Relaxed point defects in Rb2MgSe2 (Ibam)

Each is one defect in a periodic cell, named by the atoms that it adds and removes. Nearby atoms may have rearranged, and its site needn't be the most stable one. Unless it was free, the lattice is the bulk crystal's, which may come from another functional.

Rb in place of one Se atom (Mg10Rb21Se19, charge +1), relaxed in r2SCAN+rVV10:
50
Lattice="-3.6608 6.835 9.941 3.6608 6.835 -9.941 -10.9824 6.835 -3.3137" pbc="T T T"
Mg -7.39 13.8 -11.724
Se -5.832 12.45 -10.075
Rb 0.98 8.788 -9.978
Mg -7.344 13.7 -8.348
Rb -8.422 8.813 -6.759
Se 2.216 8.265 -6.666
Rb -1.228 8.859 -6.667
Rb -4.838 11.767 -6.712
Se -8.638 12.171 -6.733
Se -5.008 8.274 -6.636
Se -6.07 15.136 -6.579
Mg -3.652 6.736 -5.029
Mg -7.415 13.621 -4.998
Rb -5.302 9.342 -3.507
Se -5.123 5.39 -3.376
Rb 1.145 8.834 -3.398
Se -9.019 14.782 -3.372
Rb -8.902 18.019 -3.447
Rb -1.073 4.822 -3.346
Se -2.221 8.121 -3.348
Rb -9.95 11.42 -3.334
Rb -2.333 11.716 -3.265
Se -5.869 12.442 -3.321
Rb -4.805 15.693 -3.335
Rb -7.547 7.303 -2.357
Mg -3.69 6.73 -1.698
Mg -7.442 13.652 -1.696
Se -5.135 8.215 -0.1
Se -6.052 15.066 -0.062
Se -2.389 5.355 0.006
Rb -1.334 8.785 -0.03
Rb -4.847 11.681 -0.016
Se -1.431 12.224 -0.008
Se -8.872 12.336 -0.019
Rb -9.874 15.768 -0.021
Rb -6.097 4.714 0.078
Rb -8.544 9.107 0.402
Mg -3.741 6.835 1.643
Mg -7.386 13.653 1.613
Se -5.972 12.214 3.228
Rb -1.278 4.843 3.307
Se -2.341 8.268 3.267
Rb -9.932 11.728 3.318
Rb -2.541 11.68 3.253
Se -5.095 5.465 3.354
Rb -6.19 8.84 3.388
Se -13.294 12.327 3.368
Mg -3.678 6.897 4.996
Se -5.032 8.296 6.68
Mg -3.587 7.014 8.439

Rb in place of one Se atom (Mg10Rb21Se19, charge +3), loosely relaxed in r2SCAN+rVV10:
50
Lattice="-3.6608 6.835 9.941 3.6608 6.835 -9.941 -10.9824 6.835 -3.3137" pbc="T T T"
Mg -7.462 13.307 -11.311
Se -5.718 12.252 -9.955
Se -8.5 15.097 -9.985
Rb 1.013 8.736 -9.874
Mg -7.195 13.589 -8.251
Rb -8.292 8.812 -6.814
Rb -9.431 15.998 -6.824
Se -8.597 12.109 -6.702
Se -5.002 8.194 -6.601
Rb -1.118 8.689 -6.597
Rb -4.724 11.557 -6.648
Se -5.891 14.964 -6.542
Mg -3.66 6.765 -4.964
Mg -7.298 13.522 -4.958
Rb -1.646 4.355 -3.458
Rb -2.741 11.538 -3.473
Se -5.03 5.328 -3.277
Se -2.353 8.232 -3.285
Rb -5.971 8.729 -3.274
Se -6.052 12.072 -3.273
Se -8.746 14.928 -3.313
Rb -4.905 15.543 -3.269
Rb -8.356 18.236 -3.245
Rb -9.571 11.202 -3.065
Rb 0.032 6.709 -1.831
Mg -3.672 6.724 -1.603
Mg -7.342 13.564 -1.616
Se -2.225 5.282 0.028
Rb -4.884 11.556 0.037
Rb -12.055 11.7 0.014
Se -8.699 12.159 0.044
Se -5.954 14.977 -0.001
Rb -9.768 15.622 -0.01
Rb -6.036 4.681 0.079
Se -5 8.119 0.076
Se -1.365 12.288 0.075
Rb -1.414 8.987 0.2
Rb -8.329 8.798 0.288
Mg -3.614 6.697 1.717
Mg -7.321 13.609 1.679
Rb -6.114 8.664 3.346
Se -5.991 12.131 3.327
Se -4.895 5.253 3.412
Se -2.272 8.198 3.353
Rb -9.633 11.553 3.356
Rb -2.696 11.569 3.495
Se -12.951 12.439 3.462
Mg -3.57 6.751 5.004
Se -5.127 7.983 6.691
Mg -3.86 6.421 8.09

Rb in place of one Se atom (Mg10Rb21Se19, charge -1, atomic moments summing to 0.9 μB), relaxed in r2SCAN+rVV10:
50
Lattice="-3.6608 6.835 9.941 3.6608 6.835 -9.941 -10.9824 6.835 -3.3137" pbc="T T T"
Mg -7.401 13.954 -11.71
Rb 0.993 8.737 -9.981
Se -5.895 12.426 -10.029
Mg -7.383 13.728 -8.344
Rb -8.315 8.802 -6.807
Se -4.894 8.316 -6.659
Rb -1.279 8.894 -6.651
Rb -4.873 11.799 -6.688
Se -8.617 12.185 -6.704
Se 2.009 8.178 -6.569
Se -6.116 15.2 -6.585
Mg -3.628 6.748 -5.023
Mg -7.412 13.655 -4.978
Rb -5.374 9.413 -3.508
Se -5.095 5.386 -3.399
Rb 1.12 8.818 -3.356
Rb -9.058 18.043 -3.446
Rb -1.025 4.824 -3.303
Se -2.224 8.118 -3.324
Rb -9.781 11.165 -3.344
Se -5.76 12.576 -3.338
Se -9.049 14.759 -3.344
Rb -4.772 15.749 -3.34
Rb -2.284 11.736 -3.22
Rb -7.636 7.284 -2.414
Mg -3.7 6.715 -1.702
Mg -7.432 13.628 -1.7
Se -5.119 8.168 -0.083
Se -6.032 15.064 -0.082
Rb -6.165 4.73 0.047
Se -2.385 5.313 -0.015
Rb -1.362 8.761 -0.026
Rb -4.865 11.637 -0.041
Se -1.452 12.21 0.031
Se -8.872 12.376 0.026
Rb -9.855 15.753 -0.019
Rb -8.507 9.118 0.34
Mg -3.738 6.786 1.631
Mg -7.337 13.65 1.615
Se -2.327 8.224 3.242
Se -5.931 12.211 3.24
Rb -1.243 4.754 3.257
Se -5.133 5.473 3.34
Rb -2.5 11.647 3.264
Rb -9.984 11.807 3.336
Se -13.355 12.247 3.291
Rb -6.216 8.836 3.363
Mg -3.68 6.887 4.983
Se -5.038 8.303 6.64
Mg -3.436 7.164 8.469

Rb in place of one Se atom (Mg10Rb21Se19, charge -3), relaxed in r2SCAN+rVV10:
50
Lattice="-3.6608 6.835 9.941 3.6608 6.835 -9.941 -10.9824 6.835 -3.3137" pbc="T T T"
Mg -7.433 14.283 -11.602
Rb 0.966 8.678 -10.071
Se -5.898 12.477 -9.965
Mg -7.424 13.746 -8.322
Se -4.854 8.318 -6.676
Rb -4.899 11.823 -6.68
Rb -1.371 8.965 -6.639
Se -8.552 12.124 -6.633
Se -6.168 15.249 -6.561
Se 1.731 7.998 -6.408
Mg -3.624 6.715 -5.032
Mg -7.411 13.669 -4.945
Rb -5.407 9.393 -3.558
Rb -9.153 18.089 -3.506
Se -5.123 5.405 -3.399
Rb -0.955 4.835 -3.325
Se -2.249 8.119 -3.331
Rb 1.068 8.724 -3.268
Rb -9.745 11.096 -3.339
Se -5.769 12.567 -3.307
Se -9.067 14.755 -3.321
Rb -4.774 15.781 -3.347
Rb -2.235 11.792 -3.162
Rb -7.652 7.295 -2.293
Mg -3.686 6.691 -1.719
Mg -7.459 13.61 -1.68
Se -2.364 5.271 -0.056
Se -5.058 8.187 -0.096
Se -6.044 15.046 -0.079
Rb -9.796 15.806 -0.061
Rb -6.192 4.72 0.016
Rb -1.386 8.808 -0.045
Rb -4.777 11.675 -0.035
Se -8.952 12.408 0.036
Se -1.411 12.285 0.087
Rb -8.376 9.194 0.463
Mg -3.71 6.743 1.598
Mg -7.348 13.61 1.609
Rb -11.88 15.594 2.958
Rb -1.248 4.515 3.175
Se -2.258 8.137 3.189
Se -5.928 12.181 3.224
Se -5.201 5.516 3.276
Rb -2.44 11.564 3.257
Rb -6.206 8.828 3.382
Rb -10.102 11.886 3.39
Mg -3.663 6.836 4.927
Se -2.457 5.224 6.427
Se -4.973 8.322 6.582
Mg -3.179 7.399 8.502

Rb in place of one Se atom (Mg10Rb21Se19, charge +2, atomic moments summing to 0.3 μB), relaxed in r2SCAN+rVV10:
50
Lattice="-3.6608 6.835 9.941 3.6608 6.835 -9.941 -10.9824 6.835 -3.3137" pbc="T T T"
Mg -7.299 13.553 -11.542
Se -5.805 12.23 -9.983
Rb 1.003 8.731 -9.876
Mg -7.232 13.568 -8.297
Rb -8.327 8.78 -6.772
Rb -9.455 15.958 -6.81
Se 2.432 8.251 -6.657
Se -8.623 12.102 -6.694
Se -5.008 8.165 -6.607
Rb -1.122 8.704 -6.603
Rb -4.732 11.549 -6.619
Se -5.896 14.943 -6.571
Mg -3.646 6.749 -4.97
Mg -7.29 13.503 -4.966
Rb -1.543 4.389 -3.495
Se -5.006 5.303 -3.289
Se -2.319 8.194 -3.285
Rb -6.037 8.687 -3.288
Rb -2.601 11.559 -3.297
Se -6.007 12.066 -3.283
Se -8.694 14.963 -3.321
Rb -4.9 15.527 -3.275
Rb -8.394 18.312 -3.263
Rb -9.552 10.967 -3.087
Rb 0.042 6.675 -1.72
Mg -3.664 6.71 -1.607
Mg -7.353 13.534 -1.638
Rb -4.88 11.554 0.025
Rb -12.084 11.684 0.024
Se -8.715 12.139 0.028
Se -5.981 14.971 -0.01
Rb -9.78 15.621 -0.009
Rb -6.094 4.689 0.067
Se -2.264 5.269 0.052
Se -5.006 8.115 0.062
Se -1.411 12.287 0.062
Rb -8.351 8.756 0.243
Rb -1.411 9.005 0.22
Mg -3.642 6.696 1.732
Mg -7.329 13.586 1.664
Se -5.96 12.142 3.305
Se -4.946 5.262 3.418
Se -2.31 8.194 3.372
Rb -6.116 8.68 3.358
Rb -9.685 11.545 3.352
Rb -2.566 11.638 3.381
Se -13.038 12.393 3.456
Mg -3.614 6.735 5.051
Se -5.126 8.011 6.716
Mg -3.681 6.71 8.316

Mg in place of one Se atom (Mg11Rb20Se19, charge -2, atomic moments summing to 0.6 μB), relaxed in r2SCAN+rVV10:
50
Lattice="-3.6608 6.835 9.941 3.6608 6.835 -9.941 -10.9824 6.835 -3.3137" pbc="T T T"
Mg -7.393 13.655 -11.69
Se -6.055 12.193 -9.894
Mg -7.398 13.679 -8.308
Rb -8.455 8.819 -6.7
Se -6.02 15.159 -6.653
Se 2.029 8.061 -6.603
Se -4.963 8.28 -6.592
Rb -1.228 8.9 -6.622
Rb -4.916 11.689 -6.617
Se -8.694 12.277 -6.582
Mg -3.615 6.79 -4.96
Mg -7.324 13.731 -4.957
Se -5 5.394 -3.325
Se -2.196 8.153 -3.3
Mg -9.347 8.554 -3.277
Rb 1.139 8.774 -3.303
Rb -5.826 9.067 -3.293
Rb -2.47 11.599 -3.311
Rb -9.897 11.945 -3.275
Se -5.821 12.47 -3.302
Se -8.701 15.169 -3.293
Rb -4.805 15.73 -3.318
Rb -8.473 18.572 -3.325
Rb -1.097 4.675 -3.236
Mg -3.649 6.802 -1.654
Mg -7.311 13.746 -1.639
Rb -6.27 4.929 -0.07
Rb -12.101 11.439 -0.08
Rb -2.515 1.951 -0.041
Se -2.334 5.365 -0.002
Se -4.954 8.272 0.02
Rb -1.188 8.828 0.012
Rb -4.934 11.667 -0.017
Se -1.609 12.127 -0.007
Se -8.726 12.368 0.037
Se -5.957 15.168 0.019
Rb -9.823 15.687 0.031
Rb -8.369 8.905 0.122
Mg -3.662 6.791 1.655
Mg -7.3 13.71 1.674
Se -5.168 5.442 3.237
Se -13.389 12.107 3.233
Se -2.211 8.105 3.312
Rb -6.223 8.825 3.3
Rb -2.511 11.546 3.319
Rb -9.931 11.774 3.335
Se -5.921 12.239 3.299
Mg -3.703 6.752 4.932
Se -5.16 8.128 6.513
Mg -3.689 6.823 8.356

Mg in place of one Se atom (Mg11Rb20Se19, charge -4), relaxed in r2SCAN+rVV10:
50
Lattice="-3.6608 6.835 9.941 3.6608 6.835 -9.941 -10.9824 6.835 -3.3137" pbc="T T T"
Mg -7.398 13.787 -11.695
Se -6.061 12.198 -9.836
Mg -7.421 13.693 -8.282
Rb -8.457 8.868 -6.763
Se -6.022 15.217 -6.662
Se -4.908 8.277 -6.591
Rb -1.27 8.963 -6.584
Rb -4.955 11.698 -6.585
Se 1.865 7.964 -6.488
Se -8.657 12.307 -6.512
Mg -3.584 6.76 -4.962
Mg -7.289 13.793 -4.933
Mg -9.445 8.655 -3.353
Rb -5.902 9.065 -3.351
Se -4.955 5.352 -3.339
Se -2.226 8.167 -3.286
Rb -2.45 11.618 -3.317
Se -5.797 12.508 -3.283
Se -8.644 15.248 -3.261
Rb -4.717 15.718 -3.307
Rb -1.038 4.653 -3.204
Rb 1.095 8.693 -3.239
Rb -9.929 12.064 -3.238
Mg -3.671 6.795 -1.665
Mg -7.286 13.781 -1.619
Rb -12.075 11.284 -0.167
Rb -2.462 1.93 -0.092
Rb -6.268 4.878 -0.039
Se -2.364 5.357 -0.017
Se -5.013 8.239 -0.008
Rb -1.179 8.84 -0.006
Rb -8.433 8.885 0.037
Rb -4.975 11.617 -0.026
Se -1.666 12.126 -0.018
Se -8.719 12.395 0.047
Se -5.902 15.147 0.045
Rb -9.807 15.7 0.061
Mg -3.678 6.789 1.63
Mg -7.265 13.691 1.687
Se -5.243 5.492 3.199
Se -2.17 8.054 3.263
Rb -6.249 8.84 3.285
Rb -2.48 11.505 3.309
Se -5.878 12.229 3.298
Rb -10.053 11.847 3.368
Mg -3.695 6.726 4.88
Se -2.499 5.087 6.372
Se -5.072 8.116 6.506
Rb -12.042 11.818 6.797
Mg -3.498 6.725 8.356

Mg in place of one Se atom (Mg11Rb20Se19, charge -1, atomic moments summing to 0.9 μB), relaxed in r2SCAN+rVV10:
50
Lattice="-3.6608 6.835 9.941 3.6608 6.835 -9.941 -10.9824 6.835 -3.3137" pbc="T T T"
Mg -7.374 13.672 -11.597
Se -6.032 12.202 -9.871
Mg -7.392 13.668 -8.265
Rb -8.423 8.845 -6.775
Se 2.065 8.096 -6.569
Se -4.981 8.257 -6.607
Rb -1.227 8.883 -6.616
Rb -4.884 11.678 -6.613
Se -8.714 12.276 -6.555
Se -5.986 15.13 -6.638
Mg -3.626 6.782 -4.966
Mg -7.313 13.719 -4.947
Se -5.041 5.412 -3.326
Se -2.24 8.182 -3.301
Mg -9.442 8.59 -3.316
Rb 1.125 8.788 -3.287
Rb -5.89 9.007 -3.321
Rb -2.478 11.614 -3.333
Rb -9.942 12.005 -3.276
Se -5.846 12.4 -3.295
Se -8.679 15.163 -3.284
Rb -4.815 15.72 -3.307
Rb -8.498 18.546 -3.313
Rb -1.125 4.694 -3.245
Mg -3.672 6.807 -1.66
Mg -7.299 13.716 -1.635
Rb -12.126 11.481 -0.072
Rb -2.523 1.967 -0.019
Rb -6.245 4.872 -0.049
Se -2.345 5.381 -0.008
Se -5.004 8.276 -0.001
Rb -1.188 8.847 0
Rb -4.85 11.68 0
Se -1.471 12.203 -0.014
Se -8.715 12.314 0.017
Se -5.937 15.119 0.027
Rb -9.805 15.672 0.016
Rb -8.418 8.866 0.12
Mg -3.681 6.809 1.641
Mg -7.304 13.674 1.671
Se -5.144 5.437 3.244
Se -13.353 12.145 3.235
Se -2.228 8.144 3.283
Rb -6.207 8.826 3.303
Rb -2.508 11.575 3.335
Rb -9.912 11.735 3.332
Se -5.917 12.228 3.306
Mg -3.688 6.771 4.915
Se -5.151 8.134 6.52
Mg -3.683 6.819 8.265

Mg in place of one Se atom (Mg11Rb20Se19, charge -3, atomic moments summing to 0.3 μB), relaxed in r2SCAN+rVV10:
50
Lattice="-3.6608 6.835 9.941 3.6608 6.835 -9.941 -10.9824 6.835 -3.3137" pbc="T T T"
Mg -7.358 13.719 -11.685
Se -6.079 12.149 -9.832
Mg -7.413 13.697 -8.298
Rb -8.423 8.889 -6.771
Se -6.022 15.205 -6.663
Se 1.949 8.03 -6.555
Se -4.914 8.279 -6.593
Rb -1.251 8.901 -6.6
Rb -4.935 11.702 -6.592
Se -8.698 12.34 -6.545
Mg -3.609 6.768 -4.953
Mg -7.31 13.79 -4.947
Se -5.027 5.398 -3.328
Se -2.207 8.142 -3.288
Mg -9.361 8.585 -3.344
Rb 1.118 8.778 -3.287
Rb -5.831 9.089 -3.314
Rb -2.461 11.596 -3.321
Rb -9.881 11.974 -3.276
Se -5.803 12.514 -3.299
Se -8.675 15.219 -3.262
Rb -4.783 15.758 -3.31
Rb -8.483 18.634 -3.297
Rb -1.058 4.653 -3.226
Mg -3.668 6.786 -1.659
Mg -7.291 13.769 -1.627
Rb -6.295 4.897 -0.054
Rb -12.09 11.384 -0.093
Rb -2.48 1.93 -0.025
Se -2.342 5.345 -0.02
Se -4.979 8.233 0.017
Rb -1.178 8.805 0.002
Rb -4.96 11.621 -0.018
Se -1.633 12.11 -0.031
Se -8.704 12.363 0.034
Se -5.917 15.147 0.041
Rb -8.406 8.865 0.071
Rb -9.811 15.669 0.052
Mg -3.665 6.762 1.645
Mg -7.275 13.686 1.684
Se -5.175 5.43 3.234
Se -2.193 8.07 3.281
Rb -6.242 8.808 3.272
Rb -2.48 11.528 3.306
Rb -9.97 11.812 3.343
Se -5.911 12.212 3.315
Mg -3.695 6.749 4.922
Se -2.431 5.246 6.53
Se -5.18 8.117 6.481
Mg -3.667 6.842 8.355

Mg in place of one Rb atom (Mg11Rb19Se20, charge +1), relaxed in r2SCAN+rVV10:
50
Lattice="-3.6608 6.835 9.941 3.6608 6.835 -9.941 -10.9824 6.835 -3.3137" pbc="T T T"
Mg -7.284 14.019 -11.599
Se -5.746 12.535 -10.121
Mg -7.258 13.711 -8.37
Se -8.521 12.085 -6.897
Se -5.049 8.158 -6.655
Rb -1.288 8.775 -6.72
Rb -4.735 11.628 -6.696
Se 2.133 8.23 -6.58
Rb -8.375 8.848 -6.578
Se -6.031 15.059 -6.537
Mg -3.638 6.712 -5.004
Mg -7.368 13.351 -5.045
Se -2.192 8.141 -3.395
Se -9.185 14.31 -3.44
Rb -4.809 15.592 -3.369
Rb -6.213 8.795 -3.307
Rb 1.189 8.77 -3.323
Se -9.906 9.078 -3.252
Rb -2.327 11.622 -3.299
Se -5.791 12.199 -3.345
Rb -8.583 18.201 -3.309
Rb -0.883 4.786 -3.223
Se -5.003 5.361 -3.247
Mg -10.213 11.906 -2.722
Mg -7.401 13.441 -1.79
Mg -3.498 6.77 -1.682
Se -9.035 12.185 -0.223
Se -6.173 15.031 -0.174
Rb -4.644 11.717 -0.063
Rb -2.651 2.14 -0.001
Rb -6.105 4.86 0.023
Se -4.832 8.193 -0.007
Rb -1.262 9.009 -0.027
Se -1.226 12.475 0.026
Rb -9.823 15.797 -0.025
Se -1.859 5.486 0.125
Rb -8.257 8.936 0.102
Mg -7.456 13.6 1.536
Mg -3.479 6.836 1.721
Se -6.048 12.156 3.126
Rb -2.53 11.703 3.225
Se -4.893 5.391 3.326
Rb -6.149 8.764 3.308
Rb -9.843 11.614 3.347
Se -2.196 8.284 3.378
Se -13.228 12.419 3.51
Rb -1.35 4.7 3.62
Mg -3.611 6.911 5.029
Se -5.121 8.281 6.582
Mg -3.659 7.163 8.331
